Relaxed structures from a DFT study of Ge on C's site in SiC (P63mc)

They can include metastable forms and reference structures, such as a clean host or a free molecule. Learned potentials proposed many of the starting structures, and made any amorphous part.

A periodic cell (C47GeSi48, charge +1, atomic moments summing to 0.6 μB), relaxed in r2SCAN:
96
Lattice="0 0 10.0772 9.2335 5.3309 0 0 10.6619 0" pbc="T T T"
Si 0.003 5.325 0
Si 3.093 5.339 0.004
Si 6.162 5.333 0.002
Si 1.542 7.982 0.003
Si 4.606 8.003 0.002
Si 3.075 10.666 -0.001
Si 6.147 10.67 0.002
Si 4.633 13.335 0.004
Si 7.696 13.313 0.003
C 1.583 2.69 1.809
C 7.657 8.016 1.813
C -0.001 10.617 1.812
C 0.002 5.323 1.893
C 3.09 5.338 1.887
C 6.164 5.334 1.895
C 1.539 7.988 1.887
C 4.61 8.003 1.886
C 3.073 10.666 1.892
C 6.149 10.664 1.887
C 4.629 13.332 1.887
C 7.697 13.316 1.886
Si 0.007 1.779 2.215
Si 3.088 1.788 2.504
Si 1.554 4.446 2.505
Si 4.623 4.445 2.517
Si 0.001 7.1 2.517
Si 3.079 7.11 2.513
Si 6.148 7.116 2.502
Si 1.533 9.767 2.499
Si 4.61 9.777 2.516
Si 7.687 9.77 2.498
Si 6.158 12.436 2.513
Si 7.698 15.091 2.503
Ge 0.026 1.786 4.396
C 4.621 4.444 4.411
C 1.585 4.507 4.408
C 3.074 7.122 4.404
C 6.084 7.106 4.408
C 1.548 9.746 4.407
C 4.607 9.776 4.412
C 7.677 9.793 4.407
C 3.15 12.446 4.408
C 6.162 12.424 4.404
C 9.231 12.429 4.412
C 7.655 15.035 4.408
Si 0.01 5.326 5.042
Si 6.146 5.323 5.043
Si 3.106 5.369 5.039
Si 1.539 7.961 5.042
Si 4.567 8.012 5.042
Si 3.075 10.672 5.041
Si 6.123 10.679 5.043
Si 4.66 13.332 5.039
Si 7.68 13.275 5.041
Si 1.77 2.805 5.144
Si 7.434 8.107 5.162
Si 9.194 15.716 5.159
C 0.003 5.329 6.922
C 3.092 5.341 6.924
C 6.156 5.329 6.924
C 1.538 7.987 6.924
C 4.606 8.004 6.926
C 3.077 10.664 6.922
C 6.148 10.664 6.924
C 4.633 13.333 6.924
C 7.697 13.312 6.925
C 1.588 2.693 6.993
C 7.66 8.013 6.991
C 9.231 15.95 6.991
Si 0.009 3.566 7.561
Si 3.122 3.578 7.589
Si 1.548 6.211 7.562
Si 4.622 6.229 7.563
Si 7.68 6.209 7.568
Si 0 8.836 7.593
Si 3.068 8.886 7.562
Si 6.115 8.908 7.592
Si 1.552 11.55 7.56
Si 7.692 11.539 7.563
Si 4.614 11.56 7.561
Si 6.168 14.212 7.563
C 1.543 0.89 9.442
C 0.004 3.555 9.442
C 7.696 6.219 9.446
C 3.119 3.576 9.452
C 1.546 6.21 9.454
C 4.628 6.229 9.454
C 0.003 8.847 9.453
C 3.07 8.888 9.454
C 6.126 8.904 9.453
C 7.694 11.54 9.454
C 4.613 11.559 9.454
C 6.171 14.218 9.454
Si 1.574 2.685 10.025
Si 7.67 8.013 10.026
Si 0.002 10.63 10.026

A periodic cell (C47GeSi48, charge +3, atomic moments summing to 1.9 μB), relaxed in r2SCAN:
96
Lattice="0 0 10.0772 9.2335 5.3309 0 0 10.6619 0" pbc="T T T"
Si 0.001 5.335 -0.001
Si 3.087 5.342 0.002
Si 6.154 5.329 0
Si 1.546 7.983 0.001
Si 4.605 7.997 0.002
Si 3.083 10.659 -0.001
Si 6.148 10.673 0.001
Si 4.631 13.328 0.002
Si 7.69 13.315 0.002
C 1.572 2.684 1.842
C 7.66 8.016 1.841
C 0.001 10.62 1.84
C 4.625 2.67 1.885
C 0.001 5.327 1.892
C 3.087 5.334 1.885
C 6.16 5.333 1.894
C 1.539 7.986 1.883
C 4.61 8.001 1.885
C 3.075 10.663 1.892
C 6.148 10.665 1.883
C 7.696 13.318 1.885
Si 9.231 7.105 2.148
Si 4.62 4.443 2.512
Si 1.548 4.458 2.497
Si 0 7.105 2.513
Si 3.078 7.108 2.507
Si 6.136 7.109 2.498
Si 1.55 9.754 2.496
Si 4.615 9.774 2.512
Si 7.684 9.791 2.496
Si 3.097 12.438 2.497
Si 6.156 12.438 2.507
Si 7.686 15.086 2.498
C 4.624 4.446 4.41
C 1.562 4.486 4.404
C 0.001 7.101 4.41
C 3.078 7.109 4.401
C 6.108 7.11 4.405
Ge 9.23 7.107 4.406
C 1.572 9.725 4.403
C 4.612 9.776 4.41
C 7.669 9.824 4.403
C 3.127 12.435 4.404
C 6.157 12.437 4.401
C 7.673 15.06 4.405
Si 3.117 5.363 5.046
Si 1.548 7.941 5.048
Si 4.567 8.015 5.046
Si 6.112 10.697 5.048
Si 4.664 13.345 5.047
Si 7.686 13.274 5.046
Si -0.001 5.34 5.051
Si 6.15 5.327 5.051
Si 3.086 10.656 5.051
Si 1.833 2.835 5.167
Si 7.406 8.171 5.159
Si 0.008 10.323 5.159
C 0.002 5.334 6.924
C 3.087 5.337 6.925
C 6.154 5.329 6.924
C 1.542 7.987 6.926
C 4.609 8.001 6.925
C 3.082 10.66 6.924
C 6.149 10.667 6.926
C 4.627 13.33 6.925
C 7.695 13.317 6.925
C 1.563 2.678 6.98
C 7.674 8.011 6.976
C 0.003 10.635 6.976
Si 0.001 3.579 7.565
Si 3.129 3.583 7.592
Si 1.546 6.213 7.568
Si 4.622 6.228 7.567
Si 7.675 6.207 7.563
Si 0.002 8.828 7.589
Si 3.071 8.883 7.568
Si 6.11 8.913 7.589
Si 1.563 11.537 7.565
Si 7.691 11.543 7.568
Si 4.615 11.557 7.568
Si 6.166 14.214 7.567
C 0.001 3.556 9.448
C 7.694 6.218 9.447
C 1.542 11.548 9.448
C 3.103 3.568 9.459
C 1.543 6.211 9.454
C 4.623 6.225 9.454
C 0.001 8.856 9.456
C 3.072 8.886 9.454
C 6.132 8.898 9.457
C 7.693 11.543 9.454
C 4.613 11.557 9.454
C 6.164 14.217 9.454
Si 1.562 2.678 10.016
Si 7.672 8.01 10.017
Si 0.001 10.633 10.017

A periodic cell (C91GeSi92), relaxed in r2SCAN:
184
Lattice="1.5389 7.9964 10.0772 10.7724 7.9964 0 -9.2335 10.6619 0" pbc="T T T"
Si -0.001 5.32 -0.001
Si 6.154 5.337 0.006
Si -4.618 7.995 0
Si -1.544 7.983 0.01
Si 1.541 7.985 0.01
Si -3.081 10.656 0.002
Si -0.002 10.652 0.003
Si 3.075 10.658 0
Si -4.62 13.326 0.002
Si -1.542 13.324 0
Si 1.543 13.324 0.001
Si 4.623 13.322 0.004
Si 3.082 15.992 0.001
C 1.576 2.685 1.81
C 9.193 10.681 1.808
C 1.538 18.61 1.809
C -0.001 5.322 1.893
C 3.087 5.332 1.883
C -4.623 7.995 1.887
C -1.544 7.987 1.893
C 1.542 7.988 1.894
C 4.622 7.997 1.885
C 7.699 7.995 1.889
C -6.162 10.663 1.892
C -3.081 10.656 1.888
C -0.005 10.655 1.889
C 3.072 10.658 1.886
C 6.148 10.662 1.878
C -4.612 13.328 1.887
C -1.537 13.32 1.885
C 1.539 13.32 1.887
C 4.617 13.319 1.888
C 7.685 13.327 1.881
C -3.073 15.994 1.891
C 0.001 15.979 1.881
C 3.077 15.983 1.886
Si 10.771 9.77 2.234
Si -1.552 4.441 2.509
Si 1.55 4.441 2.51
Si -3.087 7.107 2.519
Si -0.001 7.101 2.521
Si 3.086 7.108 2.518
Si 6.159 7.108 2.52
Si -4.623 9.772 2.518
Si -1.543 9.766 2.518
Si 1.535 9.768 2.517
Si 4.611 9.774 2.514
Si 7.687 9.778 2.507
Si -6.151 12.445 2.512
Si -3.074 12.433 2.517
Si 0.001 12.432 2.517
Si 3.077 12.433 2.517
Si 6.152 12.434 2.518
Si -4.611 15.105 2.52
Si -1.538 15.095 2.517
Si 1.539 15.095 2.517
Si 4.616 15.094 2.517
Si 0.004 17.754 2.508
Si 3.072 17.757 2.511
C 1.584 4.509 4.411
C -0.003 7.108 4.411
C 3.094 7.13 4.41
C -4.623 9.774 4.41
C -1.544 9.767 4.409
C 1.527 9.77 4.409
C 4.59 9.777 4.407
C 7.614 9.774 4.409
C -6.077 12.444 4.412
C -3.053 12.425 4.41
C 0.005 12.429 4.41
C 3.075 12.431 4.411
C 6.148 12.436 4.412
C 9.185 12.504 4.41
C -4.603 15.108 4.414
C -1.549 15.073 4.411
C 1.539 15.085 4.413
C 4.627 15.078 4.411
C 7.676 15.126 4.411
C -0.036 17.69 4.411
C 3.111 17.694 4.413
C -3.076 17.768 4.412
Ge 1.538 20.431 4.411
Si -0.003 5.333 5.034
Si -1.545 7.994 5.034
Si 1.539 7.995 5.031
Si 4.624 8.007 5.034
Si -3.08 10.653 5.034
Si -0.008 10.655 5.031
Si 3.061 10.657 5.032
Si 6.108 10.663 5.036
Si -4.565 13.328 5.039
Si -1.531 13.309 5.035
Si 1.539 13.313 5.035
Si 4.614 13.315 5.035
Si 7.663 13.366 5.039
Si -0.019 15.941 5.04
Si 3.096 15.943 5.041
Si -6.124 16.032 5.036
Si -3.069 15.991 5.038
Si 6.145 16 5.038
Si -1.54 18.653 5.038
Si 4.616 18.656 5.038
Si 9.005 10.79 5.135
Si 1.537 18.392 5.137
Si 3.304 21.454 5.136
C 1.539 7.99 6.917
C -3.086 10.654 6.919
C -0.006 10.657 6.917
C 3.073 10.659 6.917
C 6.149 10.662 6.926
C -4.604 13.329 6.931
C -1.536 13.322 6.921
C 1.54 13.322 6.923
C 4.616 13.324 6.922
C 7.683 13.333 6.931
C 10.769 13.321 6.919
C -6.14 15.996 6.925
C -3.072 15.991 6.928
C -0.001 15.974 6.933
C 3.077 15.976 6.934
C 6.148 15.995 6.926
C 9.228 15.986 6.92
C -4.609 18.66 6.921
C -1.536 18.654 6.926
C 4.611 18.657 6.926
C 1.537 18.605 6.998
C -0.042 21.344 6.996
C 3.12 21.345 6.996
Si -0.005 8.878 7.54
Si 3.081 8.881 7.54
Si -1.55 11.547 7.539
Si 1.534 11.546 7.542
Si 4.615 11.55 7.545
Si -7.691 16.87 7.54
Si 7.667 11.565 7.598
Si -3.069 14.214 7.559
Si 0 14.201 7.561
Si 3.079 14.203 7.562
Si 6.149 14.221 7.559
Si 9.229 14.213 7.555
Si 1.538 16.842 7.602
Si -4.608 16.886 7.559
Si -1.535 16.874 7.56
Si 4.611 16.878 7.56
Si 7.691 16.876 7.553
Si -3.076 19.548 7.557
Si -0.007 19.54 7.57
Si 3.081 19.541 7.57
Si 6.154 19.546 7.554
Si 1.538 22.216 7.567
Si 4.648 22.226 7.597
C 3.08 8.881 9.429
C 1.536 11.548 9.431
C -1.559 11.555 9.421
C 4.63 11.558 9.427
C 7.695 16.878 9.449
C 10.769 16.876 9.428
C 6.151 19.544 9.448
C 3.08 24.854 9.422
C -3.077 14.216 9.451
C -0.001 14.206 9.455
C 3.077 14.207 9.456
C 6.155 14.219 9.453
C 9.234 14.213 9.451
C -4.614 16.883 9.453
C -1.538 16.876 9.454
C 1.537 16.857 9.481
C 4.613 16.878 9.454
C -3.078 19.545 9.453
C -0.004 19.54 9.462
C 3.076 19.541 9.461
C -1.551 22.22 9.478
C 1.539 22.207 9.458
C 4.633 22.215 9.475
Si 1.539 7.967 10.022
Si -0.025 10.67 10.022
Si 3.097 10.671 10.024
Si -1.544 13.324 10.071
Si 4.62 13.326 10.073
Si 6.156 15.993 10.075
Si 9.236 15.991 10.072
Si -4.621 18.66 10.075
Si 7.689 18.656 10.067
Si 1.54 23.983 10.071

A periodic cell (C91GeSi92, charge +2, atomic moments summing to 1.3 μB), relaxed in r2SCAN:
184
Lattice="1.5389 7.9964 10.0772 10.7724 7.9964 0 -9.2335 10.6619 0" pbc="T T T"
Si 6.154 5.341 0.007
Si -4.618 7.996 0
Si -1.546 7.986 0.011
Si 1.543 7.986 0.01
Si -3.083 10.657 0.006
Si -0.003 10.655 0.011
Si 3.077 10.658 0.004
Si -4.619 13.328 0.001
Si -1.541 13.326 0.009
Si 1.541 13.325 0.007
Si 4.624 13.321 0.006
Si 3.08 15.993 0
C 1.582 2.689 1.798
C 9.194 10.683 1.805
C 1.539 18.61 1.803
C -0.001 5.325 1.891
C 3.085 5.332 1.881
C -4.622 7.996 1.886
C -1.543 7.99 1.893
C 1.541 7.99 1.893
C 4.62 7.997 1.885
C 7.698 7.998 1.889
C -6.161 10.663 1.89
C -3.082 10.658 1.89
C -0.003 10.659 1.892
C 3.075 10.659 1.888
C 6.152 10.662 1.88
C -4.613 13.329 1.888
C -1.538 13.324 1.891
C 1.54 13.324 1.89
C 4.617 13.323 1.89
C 7.687 13.327 1.882
C -3.075 15.998 1.892
C 0 15.986 1.884
C 3.076 15.988 1.887
Si 10.78 9.773 2.182
Si -1.548 4.443 2.495
Si 1.548 4.444 2.491
Si -3.084 7.108 2.515
Si -0.001 7.105 2.518
Si 3.083 7.11 2.513
Si 6.156 7.111 2.518
Si -4.62 9.771 2.517
Si -1.542 9.769 2.518
Si 1.536 9.77 2.517
Si 4.613 9.773 2.512
Si 7.69 9.778 2.494
Si -6.15 12.444 2.494
Si -3.074 12.435 2.514
Si 0.001 12.435 2.52
Si 3.077 12.434 2.518
Si 6.153 12.437 2.514
Si -4.611 15.107 2.513
Si -1.54 15.1 2.514
Si 1.538 15.098 2.515
Si 4.617 15.1 2.513
Si 0.002 17.761 2.496
Si 3.074 17.762 2.498
C 1.561 4.484 4.403
C -0.003 7.108 4.411
C 3.083 7.122 4.407
C -4.621 9.774 4.41
C -1.543 9.771 4.409
C 1.532 9.771 4.408
C 4.599 9.772 4.407
C 7.647 9.771 4.405
C -6.112 12.438 4.406
C -3.065 12.43 4.409
C 0.001 12.433 4.412
C 3.075 12.435 4.41
C 6.149 12.439 4.41
C 9.207 12.48 4.405
C -4.61 15.106 4.41
C -1.549 15.089 4.41
C 1.537 15.093 4.412
C 4.623 15.092 4.409
C 7.686 15.119 4.409
C -0.027 17.723 4.407
C 3.098 17.728 4.408
C -3.079 17.769 4.413
Ge 1.531 20.429 4.375
Si -0.003 5.346 5.044
Si -1.542 8 5.035
Si 1.536 8 5.034
Si 4.62 8.002 5.037
Si -3.078 10.654 5.037
Si -0.005 10.656 5.032
Si 3.063 10.661 5.034
Si 6.105 10.672 5.044
Si -4.564 13.337 5.045
Si -1.531 13.316 5.038
Si 1.538 13.313 5.037
Si 4.607 13.32 5.038
Si 7.655 13.364 5.046
Si -0.015 15.937 5.048
Si 3.088 15.939 5.048
Si -6.117 16.031 5.042
Si -3.072 15.994 5.041
Si 6.148 15.997 5.04
Si -1.552 18.649 5.048
Si 4.626 18.649 5.05
Si 8.967 10.815 5.183
Si 1.534 18.349 5.182
Si 3.346 21.482 5.175
C 1.537 7.991 6.917
C -3.085 10.658 6.919
C -0.006 10.659 6.916
C 3.075 10.662 6.917
C 6.152 10.662 6.926
C -4.611 13.327 6.929
C -1.54 13.326 6.92
C 1.538 13.326 6.922
C 4.617 13.329 6.921
C 7.687 13.331 6.93
C 10.768 13.323 6.921
C -6.147 15.994 6.924
C -3.076 15.992 6.927
C -0.003 15.982 6.933
C 3.077 15.984 6.933
C 6.151 15.995 6.925
C 9.227 15.988 6.92
C -4.613 18.658 6.92
C -1.539 18.655 6.928
C 4.613 18.657 6.928
C 1.536 18.616 7.002
C -0.036 21.342 7.003
C 3.105 21.338 6.993
Si -0.007 8.881 7.539
Si 3.078 8.883 7.539
Si -1.549 11.549 7.54
Si 1.533 11.548 7.539
Si 4.613 11.555 7.544
Si -7.693 16.876 7.542
Si 7.656 11.572 7.61
Si -3.07 14.216 7.561
Si -0.002 14.201 7.562
Si 3.078 14.204 7.562
Si 6.149 14.223 7.561
Si 9.229 14.219 7.559
Si 1.537 16.832 7.613
Si -4.609 16.887 7.561
Si -1.541 16.875 7.565
Si 4.616 16.876 7.565
Si 7.692 16.88 7.555
Si -3.082 19.546 7.561
Si -0.019 19.535 7.586
Si 3.091 19.534 7.584
Si 6.158 19.544 7.56
Si 1.536 22.228 7.581
Si 4.656 22.232 7.604
C 3.08 8.882 9.427
C -1.559 11.559 9.423
C 1.537 11.552 9.428
C 4.634 11.561 9.423
C 7.695 16.882 9.449
C 10.769 16.878 9.429
C 3.078 24.853 9.423
C -3.08 14.218 9.451
C -0.002 14.209 9.454
C 3.078 14.21 9.453
C 6.157 14.22 9.451
C 9.235 14.215 9.451
C -4.617 16.883 9.453
C -1.539 16.878 9.454
C 1.537 16.863 9.483
C 4.614 16.879 9.454
C -3.078 19.548 9.453
C -0.004 19.543 9.466
C 3.075 19.543 9.464
C 6.15 19.545 9.45
C -1.547 22.221 9.48
C 1.539 22.208 9.461
C 4.629 22.213 9.474
Si 1.538 7.968 10.009
Si -0.024 10.674 10.009
Si 3.101 10.675 10.007
Si -1.545 13.327 10.069
Si 1.539 13.322 10.071
Si 4.622 13.33 10.068
Si 6.157 15.995 10.074
Si 9.234 15.994 10.068
Si -4.619 18.66 10.07
Si 7.689 18.659 10.066
Si 1.538 23.985 10.072

A periodic cell (C91GeSi92, charge +1, atomic moments summing to 0.6 μB), relaxed in r2SCAN:
184
Lattice="1.5389 7.9964 10.0772 10.7724 7.9964 0 -9.2335 10.6619 0" pbc="T T T"
Si 6.155 5.339 0.007
Si -4.616 7.997 0.003
Si -1.544 7.985 0.013
Si 1.543 7.987 0.011
Si -3.082 10.657 0.007
Si -0.003 10.655 0.01
Si 3.076 10.659 0.003
Si -4.618 13.328 0.004
Si -1.54 13.325 0.006
Si 1.544 13.326 0.005
Si 4.625 13.324 0.008
Si 3.083 15.993 0.003
C 1.581 2.686 1.805
C 9.191 10.679 1.806
C 1.536 18.611 1.807
C 0.002 5.322 1.893
C 3.088 5.332 1.883
C -4.619 7.995 1.89
C -1.541 7.988 1.895
C 1.542 7.99 1.894
C 4.62 7.998 1.886
C 7.696 7.996 1.89
C -6.16 10.664 1.893
C -3.08 10.658 1.892
C -0.003 10.658 1.892
C 3.073 10.659 1.888
C 6.149 10.662 1.88
C -4.609 13.329 1.887
C -1.535 13.324 1.889
C 1.54 13.324 1.89
C 4.618 13.323 1.892
C 7.689 13.325 1.885
C -3.073 15.997 1.891
C 0.001 15.985 1.883
C 3.077 15.99 1.89
Si 10.775 9.774 2.207
Si -1.546 4.436 2.5
Si 1.553 4.441 2.504
Si -3.082 7.105 2.517
Si 0.001 7.101 2.521
Si 3.085 7.108 2.518
Si 6.155 7.109 2.52
Si -4.62 9.772 2.52
Si -1.541 9.767 2.52
Si 1.535 9.769 2.519
Si 4.61 9.774 2.514
Si 7.685 9.777 2.502
Si -6.145 12.446 2.509
Si -3.071 12.435 2.518
Si 0.002 12.435 2.52
Si 3.077 12.435 2.518
Si 6.153 12.436 2.516
Si -4.609 15.105 2.519
Si -1.539 15.098 2.516
Si 1.539 15.099 2.516
Si 4.617 15.101 2.516
Si 0 17.76 2.502
Si 3.072 17.767 2.502
C 1.584 4.497 4.41
C -0.002 7.1 4.413
C 3.088 7.124 4.411
C -4.62 9.77 4.412
C -1.542 9.765 4.411
C 1.527 9.768 4.41
C 4.585 9.775 4.408
C 7.607 9.769 4.408
C -6.066 12.443 4.412
C -3.048 12.427 4.411
C 0.007 12.432 4.412
C 3.075 12.435 4.412
C 6.145 12.438 4.412
C 9.209 12.462 4.408
C -4.601 15.106 4.413
C -1.548 15.082 4.411
C 1.537 15.094 4.414
C 4.621 15.095 4.411
C 7.686 15.111 4.411
C -0.04 17.709 4.411
C 3.09 17.74 4.411
C -3.084 17.766 4.414
Ge 1.551 20.449 4.393
Si 0.006 5.326 5.04
Si -1.54 7.992 5.036
Si 1.538 7.994 5.034
Si 4.616 8.004 5.037
Si -3.076 10.654 5.036
Si -0.006 10.655 5.034
Si 3.058 10.659 5.034
Si 6.093 10.664 5.04
Si -4.556 13.33 5.042
Si -1.527 13.312 5.038
Si 1.54 13.315 5.038
Si 4.608 13.322 5.038
Si 7.662 13.35 5.044
Si -0.021 15.938 5.046
Si -6.119 16.027 5.039
Si -3.072 15.991 5.042
Si 3.085 15.951 5.048
Si 6.15 15.995 5.042
Si -1.561 18.649 5.045
Si 4.627 18.662 5.045
Si 8.966 10.764 5.161
Si 1.508 18.367 5.169
Si 3.329 21.45 5.151
C 1.538 7.99 6.918
C -3.084 10.657 6.92
C -0.006 10.658 6.918
C 3.073 10.661 6.919
C 6.148 10.663 6.926
C -4.601 13.329 6.933
C -1.535 13.326 6.923
C 1.54 13.326 6.924
C 4.616 13.329 6.922
C 7.688 13.328 6.931
C 10.771 13.319 6.92
C -6.139 15.997 6.928
C -3.072 15.992 6.93
C -0.001 15.981 6.935
C 3.077 15.986 6.934
C 6.151 15.994 6.927
C 9.228 15.985 6.92
C -4.611 18.66 6.922
C -1.54 18.655 6.929
C 4.614 18.658 6.928
C 1.534 18.619 6.998
C -0.038 21.338 6.997
C 3.125 21.346 7.002
Si -0.006 8.878 7.54
Si 3.079 8.881 7.541
Si -1.549 11.549 7.541
Si 1.533 11.548 7.543
Si 4.613 11.554 7.546
Si -7.689 16.87 7.542
Si 7.661 11.567 7.604
Si -3.067 14.216 7.563
Si 0 14.203 7.564
Si 3.079 14.206 7.563
Si 6.151 14.221 7.56
Si 9.232 14.213 7.557
Si 1.537 16.838 7.609
Si -4.608 16.887 7.562
Si -1.539 16.876 7.565
Si 4.616 16.88 7.563
Si 7.693 16.879 7.555
Si -3.081 19.548 7.561
Si -0.018 19.538 7.583
Si 3.09 19.544 7.578
Si 6.158 19.547 7.559
Si 1.544 22.218 7.571
Si 4.655 22.229 7.603
C 3.08 8.882 9.43
C -1.558 11.559 9.423
C 1.538 11.55 9.431
C 4.634 11.561 9.426
C 7.695 16.881 9.45
C 10.768 16.877 9.429
C 3.08 24.854 9.425
C -3.075 14.219 9.455
C 0.001 14.208 9.456
C 3.079 14.21 9.455
C 6.157 14.22 9.451
C 9.235 14.214 9.451
C -4.614 16.884 9.456
C -1.537 16.878 9.457
C 1.538 16.863 9.482
C 4.615 16.879 9.455
C -3.078 19.548 9.455
C -0.005 19.542 9.466
C 3.075 19.543 9.464
C 6.151 19.546 9.452
C -1.547 22.22 9.478
C 1.539 22.207 9.458
C 4.635 22.216 9.48
Si 1.538 7.968 10.016
Si -0.025 10.672 10.016
Si 3.102 10.674 10.019
Si -1.543 13.326 10.072
Si 1.54 13.32 10.076
Si 4.623 13.328 10.072
Si 6.157 15.995 10.076
Si 9.235 15.992 10.07
Si -4.618 18.661 10.075
Si 7.689 18.659 10.068
Si 1.54 23.983 10.071

A periodic cell (C47GeSi48, charge +3, net moment 3 μB), relaxed in HSE06:
96
Lattice="0 0 10.0772 9.2335 5.3309 0 0 10.6619 0" pbc="T T T"
Si 0.001 5.335 -0.001
Si 3.087 5.343 0.003
Si 6.153 5.329 0
Si 1.547 7.983 0.001
Si 4.603 7.997 0.002
Si 6.148 10.674 0.001
Si 4.632 13.328 0.003
Si 7.689 13.314 0.002
C 1.573 2.684 1.842
C 7.661 8.015 1.841
C 0 10.622 1.84
C 4.624 2.669 1.887
C 0.001 5.328 1.893
C 3.086 5.334 1.887
C 6.159 5.332 1.895
C 1.539 7.988 1.885
C 4.611 8 1.886
C 3.076 10.663 1.893
C 6.149 10.664 1.885
C 7.696 13.319 1.887
Si 9.232 7.106 2.114
Si 4.618 4.442 2.513
Si 1.548 4.458 2.497
Si 0 7.106 2.513
Si 3.078 7.108 2.506
Si 6.136 7.107 2.498
Si 1.55 9.756 2.495
Si 4.615 9.773 2.513
Si 7.685 9.79 2.496
Si 3.097 12.437 2.496
Si 6.156 12.438 2.506
Si 7.685 15.087 2.498
C 4.624 4.446 4.411
C 1.56 4.484 4.404
C 0 7.101 4.411
C 3.078 7.11 4.4
C 6.109 7.108 4.405
Ge 9.231 7.106 4.404
C 1.571 9.73 4.403
C 4.612 9.776 4.411
C 7.672 9.821 4.403
C 3.125 12.434 4.403
C 6.157 12.437 4.4
C 7.672 15.063 4.405
Si 3.118 5.365 5.046
Si 1.549 7.94 5.047
Si 4.564 8.014 5.045
Si 6.112 10.698 5.047
Si 4.667 13.344 5.046
Si 7.684 13.273 5.045
Si 0 5.341 5.052
Si 6.149 5.326 5.053
Si 3.087 10.656 5.052
Si 1.857 2.848 5.176
Si 7.381 8.183 5.17
Si 0.006 10.296 5.17
C 0.001 5.335 6.925
C 3.086 5.336 6.925
C 6.154 5.329 6.926
C 1.541 7.987 6.925
C 4.609 8 6.925
C 3.083 10.66 6.925
C 6.149 10.667 6.925
C 4.626 13.33 6.925
C 7.694 13.318 6.925
C 1.562 2.677 6.979
C 7.675 8.01 6.977
C 0.003 10.637 6.977
Si 0.001 3.581 7.564
Si 3.131 3.583 7.594
Si 1.546 6.214 7.568
Si 4.621 6.227 7.568
Si 7.674 6.207 7.563
Si 0.002 8.827 7.591
Si 3.072 8.883 7.568
Si 6.108 8.914 7.592
Si 1.564 11.536 7.565
Si 7.691 11.544 7.568
Si 4.616 11.557 7.568
Si 6.165 14.214 7.568
C 0.002 3.556 9.447
C 7.695 6.218 9.446
C 1.542 11.549 9.447
C 3.106 3.569 9.46
C 1.543 6.212 9.454
C 4.624 6.225 9.455
C 0.001 8.854 9.457
C 3.072 8.886 9.454
C 6.13 8.9 9.458
C 7.694 11.543 9.454
C 4.613 11.556 9.454
C 6.165 14.217 9.454
Si 1.565 2.679 10.012
Si 7.67 8.011 10.011
Si 0.001 10.631 10.011
Si 3.083 10.659 10.076

A periodic cell (C47GeSi48, charge +2, net moment 2 μB), relaxed in HSE06:
96
Lattice="0 0 10.0772 9.2335 5.3309 0 0 10.6619 0" pbc="T T T"
Si 3.09 5.342 -0.001
Si 6.159 5.332 0.001
Si 1.544 7.983 0.005
Si 4.605 8.001 0.004
Si 6.147 10.671 0.004
Si 4.633 13.331 -0.001
Si 7.693 13.314 0.006
C 1.593 2.696 1.797
C 7.662 8.021 1.813
C 0.005 10.622 1.817
C 4.628 2.671 1.886
C 0.002 5.326 1.893
C 3.09 5.337 1.886
C 6.164 5.335 1.896
C 1.541 7.99 1.89
C 4.614 8.002 1.889
C 3.076 10.665 1.893
C 6.151 10.666 1.889
C 7.698 13.322 1.89
Si 0.022 1.793 2.168
Si 3.09 1.784 2.487
Si 1.552 4.449 2.488
Si 4.623 4.445 2.511
Si 0.002 7.104 2.514
Si 3.08 7.111 2.508
Si 6.153 7.115 2.498
Si 1.538 9.766 2.498
Si 4.614 9.776 2.514
Si 7.687 9.775 2.496
Si 6.159 12.439 2.508
Si 7.7 15.098 2.499
C 4.622 4.445 4.41
C 1.558 4.478 4.399
C 3.075 7.111 4.402
C 6.11 7.108 4.408
Ge 9.221 7.096 4.36
C 1.559 9.738 4.407
C 4.609 9.774 4.411
C 7.675 9.805 4.406
C 3.119 12.435 4.399
C 6.157 12.433 4.402
C 9.231 12.43 4.412
C 7.672 15.062 4.409
Si 6.149 5.325 5.048
Si 3.111 5.362 5.041
Si 1.542 7.95 5.047
Si 4.57 8.01 5.044
Si 3.08 10.657 5.048
Si 6.117 10.688 5.046
Si 9.231 10.666 5.048
Si 4.661 13.339 5.041
Si 7.684 13.28 5.044
Si 1.834 2.835 5.172
Si 7.413 8.151 5.191
Si 9.227 15.673 5.195
C 0 5.332 6.924
C 3.085 5.336 6.92
C 6.153 5.328 6.924
C 1.538 7.985 6.927
C 4.606 7.999 6.925
C 3.079 10.659 6.924
C 6.147 10.665 6.926
C 4.625 13.328 6.92
C 7.693 13.314 6.926
C 1.561 2.676 6.978
C 7.656 8.015 7.001
C 9.232 15.945 7.005
Si 3.129 3.582 7.587
Si 1.544 6.212 7.566
Si 4.621 6.227 7.566
Si 7.676 6.206 7.573
Si -0.001 8.827 7.602
Si 3.069 8.881 7.566
Si 6.107 8.911 7.6
Si 9.229 8.906 7.566
Si 1.556 11.533 7.567
Si 7.688 11.543 7.566
Si 4.614 11.556 7.566
Si 6.165 14.213 7.566
C 0.004 3.557 9.442
C 3.115 3.574 9.444
C 7.694 6.218 9.448
C 1.544 11.551 9.443
C 1.545 6.211 9.454
C 4.625 6.228 9.454
C 0.002 8.845 9.46
C 3.071 8.886 9.455
C 6.123 8.905 9.458
C 7.693 11.542 9.456
C 4.613 11.558 9.454
C 6.168 14.217 9.454
Si 1.575 2.686 10.01
Si 7.667 8.013 10.018
Si 0.001 10.629 10.02
Si 0.001 5.329 10.076
Si 3.078 10.662 10.076
